Relaxed structures: P21/m HfS3(001) on F-43m ScAuSn(110)

3 cells of HfS3(001) on 2 of ScAuSn(110), with [1-10] along [001]; the film is strained by +3.7% and +3.4% in the plane and −1.9% along its normal. The learned potential PET-MAD placed the film on the substrate, for up to three pairs of terminations. DFT then relaxed up to 6 Å on each side of the interface, with the rest of the substrate held and the rest of the film rigid, and the same atoms of each slab alone.

The interface (20 Au, 18 Hf, 54 S, 20 Sc and 20 Sn atoms), relaxed in r2SCAN+rVV10:
132
Lattice="0 6.4499 0 -9.1215 0 0 0 0 60.48" pbc="T T F"
Sn -6.846 0.13 7.144
Sn -2.285 0.13 7.144
Au -4.562 4.958 7.425
Au -0.001 4.958 7.425
Sc -6.842 3.28 7.475
Sc -2.281 3.28 7.475
Sc -9.12 0.005 9.641
Sc -4.559 0.005 9.641
Au -6.84 1.576 9.668
Au -2.279 1.576 9.668
Sn -4.562 3.204 9.652
Sn -0.001 3.204 9.652
Sn -6.841 0 11.939
Sn -2.28 0 11.939
Sc -6.841 3.225 11.939
Sc -2.28 3.225 11.939
Au -4.561 4.837 11.939
Au 0 4.837 11.939
Sc -4.561 0 14.22
Sc 0 0 14.22
Au -6.841 1.613 14.22
Au -2.28 1.613 14.22
Sn -4.561 3.225 14.22
Sn 0 3.225 14.22
Sn -6.841 0 16.5
Sn -2.28 0 16.5
Sc -6.841 3.225 16.5
Sc -2.28 3.225 16.5
Au -4.561 4.837 16.5
Au 0 4.837 16.5
Sc -4.561 0 18.78
Sc 0 0 18.78
Au -6.841 1.613 18.78
Au -2.28 1.613 18.78
Sn -4.561 3.225 18.78
Sn 0 3.225 18.78
Sn -6.841 0 21.061
Sn -2.28 0 21.061
Sc -6.841 3.225 21.061
Sc -2.28 3.225 21.061
Au -4.561 4.837 21.061
Au 0 4.837 21.061
Sc -4.561 0 23.341
Sc 0 0 23.341
Au -6.841 1.613 23.341
Au -2.28 1.613 23.341
Sn -4.561 3.225 23.341
Sn 0 3.225 23.341
Sc -6.825 3.273 25.58
Sc -2.294 3.27 25.583
Au -0.001 4.864 25.599
Sn -6.839 6.415 25.592
Sn -2.281 6.423 25.594
Au -4.561 4.882 25.668
Sn -0.017 3.047 27.638
Au -6.841 1.641 27.689
Au -2.333 1.61 27.702
Sn -4.558 3.117 27.827
Sc -4.575 0.034 28.127
Sc -9.055 6.337 28.068
S -1.112 0.995 29.808
S -0.317 3.718 30.108
S -7.659 5.627 30.136
S -6.471 1.017 30.16
S -3.489 5.857 30.257
S -4.962 3.312 30.368
Hf -1.138 5.676 31.524
Hf -7.245 3.459 31.554
Hf -4.325 1.22 31.719
S -8.746 1.298 32.526
S -2.669 3.373 32.523
S -5.73 5.558 32.595
S -2.652 0.196 33.415
S -8.747 4.527 33.371
S -5.815 2.364 33.457
Hf -7.243 0.192 34.338
Hf -1.161 2.342 34.338
Hf -4.202 4.492 34.338
S -8.156 2.118 35.844
S -2.075 4.268 35.844
S -5.116 6.418 35.844
S -0.244 0.434 35.861
S -3.284 2.584 35.861
S -6.325 4.734 35.861
S -2.789 0.036 38.87
S -7.029 0.497 38.89
S -5.829 2.186 38.87
S -0.948 2.647 38.89
S -8.87 4.336 38.87
S -3.989 4.797 38.89
Hf -4.902 0.275 40.396
Hf -7.943 2.425 40.396
Hf -1.862 4.575 40.396
S -0.344 0.274 41.272
S -3.385 2.424 41.272
S -6.425 4.574 41.272
S -6.422 1.35 42.209
S -0.342 3.5 42.209
S -3.382 5.65 42.209
Hf -1.865 1.347 43.088
Hf -4.905 3.497 43.088
Hf -7.946 5.647 43.088
S -8.859 1.124 44.594
S -3.987 1.59 44.611
S -2.778 3.274 44.594
S -7.028 3.74 44.611
S -5.819 5.424 44.594
S -0.947 5.89 44.611
S -6.532 1.192 47.62
S -1.651 1.653 47.64
S -0.451 3.342 47.62
S -4.692 3.803 47.64
S -3.492 5.492 47.62
S -7.732 5.953 47.64
Hf -8.646 1.43 49.146
Hf -2.565 3.58 49.146
Hf -5.605 5.73 49.146
S -4.086 1.43 50.017
S -7.126 3.58 50.017
S -1.045 5.73 50.017
S -7.125 0.357 50.95
S -1.044 2.507 50.95
S -4.085 4.657 50.95
Hf -2.566 0.354 51.827
Hf -5.607 2.504 51.827
Hf -8.647 4.654 51.827
S -0.446 0.131 53.335
S -4.681 0.587 53.35
S -3.486 2.281 53.335
S -7.722 2.736 53.35
S -6.527 4.431 53.335
S -1.641 4.886 53.35

The strained slab of P21/m HfS3(001) alone (18 Hf and 54 S atoms), relaxed in r2SCAN+rVV10:
72
Lattice="0 6.4499 0 -9.1215 0 0 0 0 38.4" pbc="T T F"
S -2.078 1.075 7.59
S -6.316 1.525 7.586
S -5.118 3.225 7.59
S -0.235 3.675 7.586
S -8.159 5.375 7.59
S -3.276 5.825 7.586
Hf -4.198 1.299 9.106
Hf -7.238 3.449 9.106
Hf -1.157 5.598 9.106
S -8.759 1.297 9.981
S -2.678 3.447 9.981
S -5.718 5.597 9.981
S -2.678 0.223 10.921
S -5.718 2.373 10.921
S -8.759 4.523 10.921
Hf -7.238 0.22 11.796
Hf -1.157 2.369 11.796
Hf -4.198 4.519 11.796
S -0.239 0.462 13.319
S -8.152 2.146 13.302
S -3.28 2.612 13.319
S -2.071 4.296 13.302
S -6.32 4.762 13.319
S -5.112 6.446 13.302
S -2.784 0.064 16.328
S -7.025 0.525 16.348
S -5.825 2.214 16.328
S -0.944 2.675 16.348
S -8.865 4.364 16.328
S -3.984 4.825 16.348
Hf -4.898 0.302 17.854
Hf -7.939 2.452 17.854
Hf -1.857 4.602 17.854
S -0.34 0.302 18.73
S -3.38 2.452 18.73
S -6.421 4.602 18.73
S -6.418 1.378 19.667
S -0.337 3.528 19.667
S -3.378 5.678 19.667
Hf -1.861 1.375 20.546
Hf -4.901 3.525 20.546
Hf -7.941 5.675 20.546
S -8.855 1.151 22.052
S -3.983 1.617 22.069
S -2.774 3.301 22.052
S -7.024 3.767 22.069
S -5.815 5.451 22.052
S -0.943 5.917 22.069
S -6.528 1.22 25.078
S -1.647 1.68 25.098
S -0.447 3.369 25.078
S -4.688 3.83 25.098
S -3.488 5.519 25.078
S -7.728 5.98 25.098
Hf -8.642 1.458 26.604
Hf -2.561 3.608 26.604
Hf -5.601 5.758 26.604
S -4.082 1.457 27.475
S -7.122 3.607 27.475
S -1.041 5.757 27.475
S -7.121 0.385 28.408
S -1.04 2.535 28.408
S -4.081 4.685 28.408
Hf -2.562 0.382 29.285
Hf -5.603 2.532 29.285
Hf -8.643 4.682 29.285
S -0.442 0.159 30.793
S -4.677 0.614 30.808
S -3.482 2.309 30.793
S -7.717 2.764 30.808
S -6.523 4.459 30.793
S -1.636 4.914 30.808
